Relaxed crystal structures

CsSmMnSe3 (Cmcm), relaxed in PBE:
{"group": "Cmcm", "cell": {"a": 4.258, "b": 16.236, "c": 11.26}, "sites": [["Cs", "4c", 0, 0.2578, 0.25], ["Sm", "4a", 0, 0, 0], ["Mn", "4c", 0, 0.535, 0.25], ["Se", "4c", 0, 0.9458, 0.25], ["Se", "8f", 0, 0.3831, 0.5642]]}

CsAu5Se3 (Ibam), relaxed in PBE:
{"group": "Ibam", "cell": {"a": 9.02, "b": 9.083, "c": 13.957}, "sites": [["Cs", "4b", 0.5, 0, 0.25], ["Se", "4a", 0, 0, 0.25], ["Se", "8j", 0.3205, 0.206, 0], ["Au", "16k", 0.1568, 0.1166, 0.1268], ["Au", "4d", 0.5, 0, 0]]}

CsAu5Se3 (P-3m1), relaxed in PBE:
{"group": "P-3m1", "cell": {"a": 7.495, "c": 13.126}, "sites": [["Au", "1a", 0, 0, 0], ["Au", "3e", 0.5, 0, 0], ["Au", "6i", 0.8282, 0.1718, 0.2606], ["Se", "2d", "1/3", "2/3", 0.0858], ["Se", "2c", 0, 0, 0.1854], ["Se", "2d", "2/3", "1/3", 0.355], ["Cs", "2d", "1/3", "2/3", 0.351]]}

CsLuSe2 (P63/mmc), relaxed in PBE:
{"group": "P6_3/mmc", "cell": {"a": 4.194, "c": 16.672}, "sites": [["Cs", "2c", "1/3", "2/3", 0.25], ["Lu", "2a", 0, 0, 0], ["Se", "4f", "2/3", "1/3", 0.0915]]}

CsIrSe2 (P63/mmc), relaxed in PBE:
{"group": "P6_3/mmc", "cell": {"a": 3.973, "c": 15.172}, "sites": [["Cs", "2c", "1/3", "2/3", 0.25], ["Ir", "2a", 0, 0, 0], ["Se", "4f", "2/3", "1/3", 0.075]]}

KIrSe2 (P63/mmc), relaxed in PBE:
{"group": "P6_3/mmc", "cell": {"a": 3.915, "c": 14.185}, "sites": [["K", "2c", "1/3", "2/3", 0.25], ["Ir", "2a", 0, 0, 0], ["Se", "4f", "2/3", "1/3", 0.0828]]}

CsIrSe2 (R-3m), relaxed in PBE:
{"group": "R-3m", "cell": {"a": 3.975, "c": 22.781}, "sites": [["Cs", "3a", 0, 0, 0], ["Ir", "3b", 0, 0, 0.5], ["Se", "6c", 0, 0, 0.2167]]}

CsAu5Se3 (Pmma), relaxed in PBE:
{"group": "Pmma", "cell": {"a": 18.792, "b": 6.06, "c": 5.533}, "sites": [["Cs", "2c", 0, 0, 0.5], ["Au", "2b", 0, 0.5, 0], ["Au", "8l", 0.1714, 0.2392, 0.9575], ["Se", "2e", 0.25, 0, 0.2208], ["Se", "4j", 0.1002, 0.5, 0.7186]]}

CsIrSe2 (P63/mmc), relaxed in PBE:
{"group": "P6_3/mmc", "cell": {"a": 3.947, "c": 15.598}, "sites": [["Cs", "2b", 0, 0, 0.25], ["Ir", "2a", 0, 0, 0], ["Se", "4f", "2/3", "1/3", 0.0744]]}

CsIrSe2 (R3m), relaxed in PBE:
{"group": "R3m", "cell": {"a": 3.962, "c": 23.051}, "sites": [["Ir", "3a", 0, 0, 0], ["Cs", "3a", 0, 0, 0.1699], ["Se", "3a", 0, 0, 0.3837], ["Se", "3a", 0, 0, 0.6174]]}

CsLiIr2Se4 (P63/mmc), relaxed in PBE:
{"group": "P6_3/mmc", "cell": {"a": 3.881, "c": 27.61}, "sites": [["Li", "2a", 0, 0, 0], ["Se", "4f", "2/3", "1/3", 0.0632], ["Ir", "4f", "1/3", "2/3", 0.1076], ["Se", "4e", 0, 0, 0.1504], ["Cs", "2c", "1/3", "2/3", 0.25]]}

CsMo3Se3 (P63/m), relaxed in PBE:
{"group": "P6_3/m", "cell": {"a": 9.846, "c": 4.521}, "sites": [["Cs", "2d", "2/3", "1/3", 0.25], ["Mo", "6h", 0.1667, 0.0249, 0.25], ["Se", "6h", 0.2805, 0.3309, 0.25]]}

CsW2ReSe3 (P21/m), relaxed in PBE:
{"group": "P2_1/m", "cell": {"a": 9.83, "b": 4.468, "c": 10.018, "beta": 120.73}, "sites": [["Cs", "2e", 0.3252, 0.25, 0.6611], ["Re", "2e", 0.0275, 0.25, 0.1696], ["W", "2e", 0.1392, 0.25, 0.973], ["W", "2e", 0.8335, 0.25, 0.8577], ["Se", "2e", 0.3347, 0.25, 0.284], ["Se", "2e", 0.9459, 0.25, 0.6632], ["Se", "2e", 0.7206, 0.25, 0.0539]]}
